Relaxed structures: P6/mmm YB2(11-20) on P-6m2 WN(10-10)

3 cells of YB2(11-20) on 8 of WN(10-10), with [1-100] along [1-210]; the film is strained by −0.2% and −0.3% in the plane and +0.2% along its normal. The learned potential PET-MAD placed the film on the substrate, for up to three pairs of terminations. DFT then relaxed up to 6 Å on each side of the interface, with the rest of the substrate held and the rest of the film rigid, and the same atoms of each slab alone.

The interface (42 B, 40 N, 40 W and 21 Y atoms), relaxed in r2SCAN+rVV10:
143
Lattice="5.6898 0 0 0 11.5511 0 0 0 35.84" pbc="T T F"
W 0 2.885 6.638
W 2.845 2.885 6.638
W 0 5.773 6.638
W 2.845 5.773 6.638
W 0 8.661 6.638
W 2.845 8.661 6.638
W 0 11.549 6.638
W 2.845 11.549 6.638
N 1.423 1.442 7.349
N 4.268 1.442 7.349
N 1.423 4.33 7.349
N 4.268 4.33 7.349
N 1.423 7.217 7.349
N 4.268 7.217 7.349
N 1.423 10.105 7.349
N 4.268 10.105 7.349
W 1.421 2.886 9.003
W 4.265 2.886 9.003
W 1.421 5.774 9.003
W 4.265 5.774 9.003
W 1.421 8.662 9.003
W 4.265 8.662 9.003
W 1.421 11.55 9.003
W 4.265 11.55 9.003
N 0 1.445 9.848
N 2.845 1.445 9.848
N 0 4.333 9.848
N 2.845 4.333 9.848
N 0 7.221 9.848
N 2.845 7.221 9.848
N 0 10.109 9.848
N 2.845 10.109 9.848
W 0 0 11.482
W 2.845 0 11.482
W 0 2.888 11.482
W 2.845 2.888 11.482
W 0 5.776 11.482
W 2.845 5.776 11.482
W 0 8.663 11.482
W 2.845 8.663 11.482
N 1.422 1.444 12.303
N 4.267 1.444 12.303
N 1.422 4.332 12.303
N 4.267 4.332 12.303
N 1.422 7.219 12.303
N 4.267 7.219 12.303
N 1.422 10.107 12.303
N 4.267 10.107 12.303
W 1.464 0.007 13.956
W 4.225 0.007 13.956
W 1.464 2.882 13.956
W 4.225 2.882 13.956
W 1.45 5.775 13.962
W 4.239 5.775 13.962
W 1.45 8.666 13.962
W 4.239 8.665 13.962
N 0 1.445 14.69
N 0 4.301 14.674
N 0 7.22 14.684
N 0 10.139 14.674
N 2.845 1.445 14.828
N 2.845 4.342 14.772
N 2.845 7.221 14.772
N 2.845 10.098 14.772
W 0.001 0.011 16.289
W 0 2.878 16.289
W 0 5.76 16.326
W 0 8.68 16.326
W 2.845 2.89 16.441
W 2.845 11.549 16.439
W 2.845 5.774 16.453
W 2.845 8.664 16.453
N 1.384 4.295 17.126
N 4.307 4.295 17.126
N 1.377 7.22 17.118
N 4.314 7.22 17.118
N 1.384 10.144 17.126
N 4.307 10.145 17.126
N 1.428 1.444 17.412
N 4.263 1.444 17.411
B 1.944 1.445 18.951
B 3.75 1.445 18.951
Y 0.003 3.567 19.007
Y 0.003 10.876 19.007
Y 0.003 7.221 19.054
B 2.054 5.292 19.522
B 3.642 5.292 19.523
B 2.054 9.151 19.522
B 3.642 9.151 19.523
B 0.907 1.446 20.483
B 4.788 1.446 20.484
Y 2.848 3.275 20.761
B 0.93 5.312 20.787
B 4.766 5.312 20.787
B 0.93 9.131 20.787
B 4.766 9.131 20.787
Y 2.848 11.168 20.761
Y 2.848 7.221 20.89
B 1.916 1.446 22.412
B 3.779 1.446 22.412
Y 0.003 3.338 22.352
B 1.901 5.273 22.447
B 3.795 5.273 22.447
Y 0.003 7.221 22.43
B 1.901 9.17 22.447
B 3.795 9.17 22.447
Y 0.003 11.105 22.352
B 0.95 1.446 24.043
B 4.746 1.445 24.044
Y 2.847 3.371 24.043
B 0.95 5.297 24.043
B 4.746 5.296 24.044
Y 2.847 7.221 24.043
B 0.95 9.147 24.043
B 4.746 9.146 24.044
Y 2.847 11.072 24.043
B 1.905 1.446 25.661
B 3.791 1.446 25.657
Y 0.004 3.372 25.728
B 1.905 5.296 25.661
B 3.791 5.296 25.657
Y 0.004 7.222 25.728
B 1.905 9.147 25.661
B 3.791 9.147 25.657
Y 0.004 11.073 25.728
Y 2.849 3.371 27.306
Y 2.849 7.221 27.306
Y 2.849 11.072 27.306
B 0.916 1.446 27.388
B 4.784 1.444 27.39
B 0.916 5.297 27.388
B 4.784 5.294 27.39
B 0.916 9.147 27.388
B 4.784 9.144 27.39
B 2.013 1.446 28.757
B 3.683 1.449 28.753
B 2.013 5.297 28.757
B 3.683 5.3 28.753
B 2.013 9.147 28.757
B 3.683 9.15 28.753
Y 0.008 3.374 29.189
Y 0.008 7.225 29.189
Y 0.008 11.075 29.189

The strained slab of P6/mmm YB2(11-20) alone (42 B and 21 Y atoms), relaxed in r2SCAN+rVV10:
63
Lattice="5.6898 0 0 0 11.5511 0 0 0 24" pbc="T T F"
Y 0.007 3.371 6.917
Y 0.007 7.221 6.917
Y 0.007 11.071 6.917
B 2.035 1.445 7.326
B 3.667 1.445 7.326
B 2.035 5.295 7.326
B 3.667 5.295 7.326
B 2.034 9.146 7.326
B 3.667 9.146 7.326
B 0.916 1.445 8.669
B 4.785 1.445 8.669
B 0.916 5.296 8.669
B 4.785 5.295 8.669
B 0.916 9.146 8.669
B 4.785 9.146 8.669
Y 2.851 3.37 8.762
Y 2.851 7.221 8.762
Y 2.851 11.071 8.762
Y 0.006 3.37 10.338
Y 0.006 7.221 10.338
Y 0.006 11.071 10.338
B 1.907 1.445 10.392
B 3.794 1.445 10.392
B 1.907 5.295 10.392
B 3.794 5.296 10.392
B 1.907 9.146 10.392
B 3.794 9.146 10.392
B 0.953 1.446 11.999
B 4.749 1.445 12
Y 2.85 3.37 12
B 0.953 5.296 11.999
B 4.749 5.295 12
Y 2.85 7.221 12
B 0.953 9.146 11.999
B 4.749 9.145 12
Y 2.85 11.071 12
B 1.908 1.445 13.617
B 3.794 1.445 13.614
B 1.908 5.296 13.617
B 3.794 5.295 13.614
B 1.908 9.146 13.617
B 3.794 9.146 13.614
Y 0.006 3.371 13.685
Y 0.006 7.221 13.685
Y 0.006 11.072 13.685
B 0.919 1.446 15.345
B 4.787 1.443 15.347
Y 2.851 3.37 15.263
B 0.919 5.296 15.345
B 4.787 5.293 15.347
Y 2.851 7.221 15.263
B 0.919 9.146 15.345
B 4.787 9.144 15.347
Y 2.851 11.071 15.263
B 2.015 1.446 16.714
B 3.685 1.449 16.709
B 2.015 5.296 16.714
B 3.685 5.299 16.709
B 2.015 9.146 16.714
B 3.685 9.149 16.709
Y 0.011 3.373 17.146
Y 0.011 7.224 17.146
Y 0.011 11.074 17.146
